Relaxed structures from a DFT study of one impact of a neutral 25 eV Ar atom on a rearranged form of amorphous Si3N4 with NH2 and NH; incident along the normal, aimed at a point 0.1 Å from the highest Si atom, on a line that passes 0.60 Å from H 0.7 Å above the top and 0.66 Å from N at the top

They can include metastable forms, forms that only their symmetry keeps from distorting, and reference structures, such as a clean host or a free molecule. Many lattices were held, and may come from another functional. Learned potentials proposed many of the starting structures, and made any amorphous part.

A slab after an impact (56 H, 92 N and 62 Si atoms), relaxed in r2SCAN with the first 54 atoms held:
210
Lattice="-10.1355 10.8538 0 -11.3213 -10.8538 0 0 0 24.2" pbc="T T F"
H -9.133 -6.306 2
H -8.54 4.547 2
H -11.556 -6.593 2.169
H -15.703 2.331 2.18
H -4.975 2.331 2.18
H -10.963 4.261 2.169
H -18.052 -3.519 2.398
H -7.324 -3.519 2.398
H -15.069 -2.802 2.417
H -4.34 -2.802 2.417
H -17.973 2.948 2.589
H -7.245 2.948 2.589
H -15.792 -0.397 2.727
H -5.063 -0.397 2.727
H -16.229 4.859 2.786
H -5.5 4.859 2.786
Si -10.314 -6.276 2.898
Si -9.721 4.578 2.898
H -9.366 -2.286 3.009
H -8.773 8.568 3.009
H -11.715 -9.051 3.179
H -11.122 1.802 3.179
N -7.587 -3.935 3.282
N -6.995 6.919 3.282
N -13.239 -4.598 3.483
H -19.083 -0.472 3.474
H -8.355 -0.472 3.474
Si -16.265 1.868 3.478
Si -5.536 1.868 3.478
N -17.746 2.662 3.536
N -7.018 2.662 3.536
N -12.646 6.255 3.483
H -10.863 -1.938 3.608
N -15.983 0.144 3.553
N -5.254 0.144 3.553
H -12.725 0.884 3.606
H -1.996 0.884 3.606
H -10.27 8.916 3.608
N -10.362 -4.662 3.706
Si -14.621 -3.364 3.714
Si -3.893 -3.364 3.714
N -9.769 6.191 3.706
N -13.318 0.096 3.828
N -2.59 0.096 3.828
Si -6.53 -5.104 3.882
Si -9.091 -3.468 3.867
Si -5.938 5.75 3.882
Si -8.498 7.385 3.867
N -11.715 -2.3 4.019
N -11.122 8.554 4.019
N -10.128 -7.307 4.276
N -9.535 3.546 4.276
N -18.792 -0.411 4.433
N -8.064 -0.411 4.433
Si -11.821 -4 4.269
Si -11.223 6.865 4.262
Si -11.415 -8.47 4.532
N -15.885 -4.247 4.486
N -5.177 -4.214 4.549
Si -10.877 2.43 4.527
N -14.248 -2.076 4.737
Si -14.777 0.454 4.66
Si -4.044 0.455 4.66
N -12.363 3.382 4.747
N -12.909 -7.566 4.789
Si -8.444 -7.414 4.775
Si -13.289 -5.854 4.803
N -3.527 -2.097 4.791
Si -12.761 -1.187 4.791
Si -2.03 -1.187 4.816
N -4.344 2.148 4.794
N -15.1 2.167 4.768
Si -7.857 3.408 4.782
Si -12.735 5.081 4.85
N -7.506 -5.957 5.081
N -6.881 4.826 5.066
N -10.782 -9.769 5.597
N -9 -3.004 5.581
Si -7.893 -1.594 5.647
Si -19.179 0.782 5.633
Si -8.587 0.768 5.639
N -10.304 1.111 5.618
Si -13.918 3.078 5.601
N -8.224 7.814 5.592
N -12.204 -4.892 5.722
Si -18.426 -1.618 5.692
Si -3.116 2.99 5.672
N -11.649 6.061 5.747
N -14.688 -6.156 5.814
N -14.141 4.781 5.872
N -7.746 2.228 6.016
N -18.413 2.289 6.016
Si -15.542 -4.683 6.123
N -6.351 -2.131 6.075
Si -15.282 -1.876 6.087
Si -4.659 -1.843 6.082
Si -4.87 -4.597 6.241
N -16.92 -2.197 6.25
N -15.021 -0.144 6.293
N -4.287 -0.149 6.302
N -12.468 -0.455 6.373
N -1.667 -0.457 6.406
Si -7.473 -5.672 6.79
N -18.553 -0.292 6.828
Si -6.706 4.972 6.78
N -14.739 -3.321 6.922
N -8.191 -0.372 6.868
Si -0.142 0.141 6.947
Si -10.999 0.171 6.996
N -13.4 2.232 6.989
N -16.938 -4.68 7.09
N -4.148 -3.202 7.076
N -2.572 2.11 7.098
N -6.321 -4.511 7.232
Si -9.527 -3.729 7.166
Si -13.682 0.504 7.172
Si -8.549 7.001 7.174
N -9.091 -5.44 7.327
Si -2.938 0.38 7.251
Si -12.12 -5.154 7.401
N -8.277 5.255 7.403
Si -11.351 5.766 7.387
N -6.023 3.597 7.501
H -5.483 0.852 7.623
Si -7.134 2.352 7.642
Si -17.88 2.539 7.646
N -16.883 3.869 7.563
N -11.544 -6.785 7.725
Si -6.759 -2.9 7.652
N -10.901 4.119 7.742
N -9.62 9.597 7.682
N -11.151 -3.781 7.841
N -10.178 6.962 7.784
Si -17.032 -3.104 7.885
N -10.631 -1.182 7.973
H -15.942 1.418 8.047
Si -12.526 -8.196 8.139
Si -12.106 2.847 8.062
N -8.435 -2.834 8.214
N -11.249 1.387 8.219
N -11.472 -9.585 8.292
Si -7.223 -0.317 8.347
Si -17.648 -0.081 8.3
N -6.247 1.054 8.287
H -5.38 3.779 8.264
N -7.438 7.962 8.258
Si -9.952 -6.588 8.396
N -16.894 1.397 8.402
H -16.401 4.124 8.419
Si -9.275 4.164 8.432
N -12.738 5.965 8.436
N -13.468 -5.09 8.477
Si -10.575 8.444 8.534
N -9.146 -8.108 8.625
Si -14.383 -3.689 8.551
Si -13.427 7.515 8.551
Si -11.688 -2.36 8.738
N -6.224 -1.679 8.724
N -8.505 2.606 8.676
N -12.184 8.68 8.73
H -5.248 -1.4 8.75
N -16.455 -1.309 8.837
N -13.993 0.324 8.846
Si -19.733 -1.546 8.896
N -3.309 0.099 8.927
H -13.669 -5.95 9
N -13.437 -2.324 9.074
Si -9.383 -1.568 9.096
Si -10 -9.491 9.305
N -15.933 -3.668 9.301
H -3.935 0.813 9.299
H -12.619 5.424 9.288
N -19.025 -0.05 9.384
H -13.853 1.178 9.399
H -13.86 3.631 9.441
Si -14.63 -1.093 9.492
N -13.002 3.097 9.529
N -13.265 -7.751 9.644
N -8.422 -0.208 9.563
N -10.781 1.335 9.57
H -16.819 -1.656 9.736
H -16.237 -4.521 9.767
Si -9.091 1.393 9.829
Si -2.918 -1.271 9.9
N -10.174 -6.016 10.023
N -3.97 -2.673 10.013
N -9.598 8.664 9.957
H -10.636 -5.114 10.099
N -10.61 -2.227 10.125
H -2.487 2.375 10.101
N -9.479 4.739 10.059
H -11.397 0.801 10.18
H -9.976 5.62 10.153
H -12.616 -7.349 10.32
H -4.928 -2.706 10.337
H -12.485 3.377 10.359
H -9.327 -5.989 10.587
H -8.613 4.802 10.592
H -9.403 7.939 10.638
N -10.479 -9.248 10.936
H -10.508 -2.877 10.895
H -14.884 -1.019 10.94
H -10.694 -8.284 11.184
N -2.369 -0.716 11.403
H -1.626 -0.018 11.389
N -8.835 1.728 11.473
H -19.95 1.233 11.607
H -9.062 2.627 11.878
H -8.16 1.204 12.011
H -2.179 -1.407 12.122
